Computed properties of Fr2AgBiBr2Cl4 (I4/mmm)

Fr2AgBiBr2Cl4 was built from Fr2AgBiCl6 (Fm-3m; itself a constructed crystal) by replacing 33.3% of the Cl by Br in an ordered pattern.

r2SCAN: meta-GGA DFT (our DFT code), gave the structure
HSE06: hybrid DFT (VASP), at the r2SCAN geometry
PBEsol: plane-wave DFT (our DFT code), relaxed for itself
PBE0-1/3: hybrid DFT (our DFT code), at the r2SCAN geometry

Computing times, on virtual CPUs of a shared AMD EPYC server
Method | k-points | One run
r2SCAN (our DFT code) | 4×4×4 | 60 s on 1 CPU
PBEsol (our DFT code) | 4×4×4 | 31 s on 1 CPU
r2SCAN+D3(BJ)-ATM (our DFT code) | 4×4×4 | 39 s on 1 CPU
HSE06 (VASP) | 2×2×2 | not given
PBE0-1/3 (our DFT code) | 2×2×2 | 95 s on 1 CPU
One run is the wall time to compute the 10-atom cell from scratch, at fixed geometry with those k-points, plus any analysis of its bands, orbitals and charges, which differs between methods.

Spin-orbit coupling is left out of the properties listed below, though the crystal holds Bi. The formation energy's elemental references include the Br2 molecule. PBE0-1/3 is a global hybrid on PBE, with a third of exact exchange in place of PBE0's quarter. PBE0-1/3 typically makes a semiconductor's gap 1.1 eV too wide.

data_Fr2AgBiBr2Cl4
_symmetry_space_group_name_H-M 'I4/mmm'
_symmetry_Int_Tables_number 139
_cell_length_a 7.719
_cell_length_b 7.719
_cell_length_c 11.302
_cell_angle_alpha 90
_cell_angle_beta 90
_cell_angle_gamma 90
loop_
_atom_site_label
_atom_site_fract_x
_atom_site_fract_y
_atom_site_fract_z
Br1 0 0 0.2469
Cl1 0.251 0.251 0
Ag1 0 0 0
Bi1 0 0 0.5
Fr1 0 0.5 0.25

Ag has 2 Br at 2.79 and 4 Cl at 2.74 Å; Bi has 2 Br at 2.86 and 4 Cl at 2.72 Å.

At 0 K, r2SCAN finds no imaginary vibration at the zone centre, though PBEsol finds a vibration that is very soft or unstable.

Band gap (eV): r2SCAN gives 1.95, HSE06 gives 2.52, PBEsol gives 1.35, PBE0-1/3 gives 3.76
Formation energy (eV/atom): r2SCAN gives −1.512, PBEsol gives −1.323
Volume per atom (Å³): r2SCAN gives 33.67, PBEsol gives 32.26
Mean static permittivity: r2SCAN gives 11.3, PBEsol gives 13.4
Bulk modulus (GPa): PBEsol gives 29
Harmonic-mean electron mass (m_e): r2SCAN gives 0.353, PBEsol gives 0.334

In r2SCAN the gap is indirect; the valence edge is mainly Br p, Ag d and Cl p; the conduction edge is mainly Bi p and Ag s.